Relaxed structures: P-3m1 ZrTe2(0001) on P-3m1 SnS2(0001)

7 cells of ZrTe2(0001) on 9 of SnS2(0001), with [41-50] along [11-20]; the film is strained by +4.2% and +4.2% in the plane and −3.6% along its normal. The learned potential PET-MAD placed the film on the substrate, for up to three pairs of terminations. DFT then relaxed up to 6 Å on each side of the interface, with the rest of the substrate held and the rest of the film rigid, and the same atoms of each slab alone.

The interface (72 S, 36 Sn, 28 Te and 14 Zr atoms), relaxed in r2SCAN+rVV10:
150
Lattice="10.9918 0 0 -5.4959 9.5192 0 0 0 48" pbc="T T F"
S 1.834 1.06 7.027
S 5.498 1.06 7.027
S 9.162 1.06 7.027
S 0.002 4.234 7.027
S 3.666 4.234 7.027
S 7.33 4.234 7.027
S -1.83 7.407 7.027
S 1.834 7.407 7.027
S 5.498 7.407 7.027
Sn 0.002 0.003 8.491
Sn 3.666 0.003 8.491
Sn 7.33 0.003 8.491
Sn -1.83 3.176 8.491
Sn 1.834 3.176 8.491
Sn 5.498 3.176 8.491
Sn -3.662 6.349 8.491
Sn 0.002 6.349 8.491
Sn 3.666 6.349 8.491
S 0 2.118 9.955
S 3.664 2.118 9.955
S 7.328 2.118 9.955
S -1.832 5.292 9.955
S 1.832 5.292 9.955
S 5.496 5.292 9.955
S -3.664 8.465 9.955
S 0 8.465 9.955
S 3.664 8.465 9.955
S 1.832 1.058 12.952
S 5.496 1.058 12.952
S 9.16 1.058 12.952
S 0 4.231 12.952
S 3.664 4.231 12.952
S 7.328 4.231 12.952
S -1.832 7.404 12.952
S 1.832 7.404 12.952
S 5.496 7.404 12.952
Sn 0 0 14.416
Sn 3.664 0 14.416
Sn 7.328 0 14.416
Sn -1.832 3.173 14.416
Sn 1.832 3.173 14.416
Sn 5.496 3.173 14.416
Sn -3.664 6.346 14.416
Sn 0 6.346 14.416
Sn 3.664 6.346 14.416
S 0 2.115 15.879
S 3.664 2.115 15.879
S 7.328 2.115 15.879
S -1.832 5.288 15.879
S 1.832 5.288 15.879
S 5.496 5.288 15.879
S -3.664 8.461 15.879
S 0 8.461 15.879
S 3.664 8.461 15.879
S 1.832 1.058 18.88
S 5.496 1.058 18.88
S 9.16 1.058 18.88
S 0 4.231 18.88
S 3.664 4.231 18.88
S 7.328 4.231 18.88
S -1.832 7.404 18.88
S 1.832 7.404 18.88
S 5.496 7.404 18.88
Sn 0 0 20.344
Sn 3.664 0 20.344
Sn 7.328 0 20.344
Sn -1.832 3.173 20.344
Sn 1.832 3.173 20.344
Sn 5.496 3.173 20.344
Sn -3.664 6.346 20.344
Sn 0 6.346 20.344
Sn 3.664 6.346 20.344
S 0 2.115 21.807
S 3.664 2.115 21.807
S 7.328 2.115 21.807
S -1.832 5.288 21.807
S 1.832 5.288 21.807
S 5.496 5.288 21.807
S -3.664 8.461 21.807
S 0 8.461 21.807
S 3.664 8.461 21.807
S 1.839 1.049 24.805
S 9.15 1.036 24.774
S 5.484 1.053 24.806
S 0.021 4.232 24.774
S 3.667 4.237 24.806
S 7.312 4.248 24.775
S -1.832 7.413 24.806
S 1.835 7.395 24.806
S 5.485 7.402 24.805
Sn 9.158 3.172 26.195
Sn 7.318 0.002 26.259
Sn 1.831 3.163 26.258
Sn 5.491 3.179 26.257
Sn 0.006 6.343 26.257
Sn 3.662 6.345 26.285
Sn -3.66 6.35 26.259
Sn -1.834 9.518 26.289
Sn 5.488 9.512 26.256
S -0.031 2.103 27.692
S 3.662 2.12 27.74
S 7.33 2.144 27.693
S -1.812 5.269 27.694
S 1.832 5.263 27.735
S 5.512 5.301 27.735
S -3.673 8.458 27.74
S 0.003 8.457 27.741
S 3.639 8.471 27.735
Te 4.429 4.057 31.145
Te 1.287 6.798 31.146
Te 5.234 8.148 31.145
Te 7.579 1.329 31.175
Te 0.524 2.72 31.176
Te -2.649 5.433 31.175
Te -1.846 9.507 31.154
Zr 9.935 0.889 32.843
Zr 6.785 3.609 32.843
Zr -0.276 4.977 32.843
Zr 3.649 6.332 32.827
Zr 2.872 2.251 32.857
Zr -3.419 7.698 32.857
Zr 0.505 9.046 32.857
Te 1.293 0.437 34.545
Te 5.219 1.797 34.545
Te 9.144 3.157 34.531
Te 2.082 4.528 34.533
Te 5.993 5.874 34.533
Te -1.063 7.237 34.545
Te 2.871 8.589 34.533
Te 7.574 1.347 37.685
Te 0.507 2.707 37.685
Te 4.433 4.066 37.685
Te -2.633 5.426 37.685
Te 1.293 6.786 37.685
Te 5.218 8.146 37.685
Te -1.848 9.506 37.685
Zr 9.938 0.889 39.369
Zr 2.872 2.249 39.369
Zr 6.798 3.609 39.369
Zr -0.269 4.969 39.369
Zr 3.657 6.329 39.369
Zr -3.409 7.689 39.369
Zr 0.516 9.049 39.369
Te 1.293 0.444 41.055
Te 5.219 1.804 41.055
Te 9.145 3.163 41.055
Te 2.078 4.523 41.055
Te 6.004 5.883 41.055
Te -1.062 7.243 41.055
Te 2.863 8.603 41.055

The strained slab of P-3m1 ZrTe2(0001) alone (28 Te and 14 Zr atoms), relaxed in r2SCAN+rVV10:
42
Lattice="10.9918 0 0 -5.4959 9.5192 0 0 0 23.04" pbc="T T F"
Te 7.572 1.346 6.579
Te 0.503 2.707 6.582
Te 4.43 4.067 6.58
Te -2.637 5.426 6.581
Te 1.29 6.787 6.579
Te 5.215 8.146 6.579
Te -1.851 9.507 6.579
Zr 9.926 0.887 8.268
Zr 2.86 2.244 8.268
Zr 6.786 3.603 8.267
Zr -0.279 4.966 8.267
Zr 3.65 6.324 8.265
Zr -3.42 7.683 8.264
Zr 0.505 9.041 8.267
Te 1.289 0.44 9.95
Te 5.214 1.8 9.954
Te 9.139 3.162 9.954
Te 2.074 4.522 9.953
Te 5.999 5.88 9.952
Te -1.068 7.24 9.952
Te 2.859 8.602 9.95
Te 7.575 1.354 13.092
Te 0.508 2.714 13.092
Te 4.434 4.074 13.092
Te -2.632 5.434 13.092
Te 1.293 6.793 13.092
Te 5.219 8.153 13.092
Te -1.847 9.513 13.092
Zr 9.939 0.896 14.776
Zr 2.873 2.256 14.776
Zr 6.798 3.616 14.776
Zr -0.268 4.976 14.776
Zr 3.658 6.336 14.776
Zr -3.408 7.696 14.776
Zr 0.517 9.056 14.776
Te 1.294 0.451 16.462
Te 5.22 1.811 16.462
Te 9.146 3.171 16.462
Te 2.079 4.53 16.462
Te 6.005 5.89 16.462
Te -1.061 7.25 16.462
Te 2.864 8.61 16.462
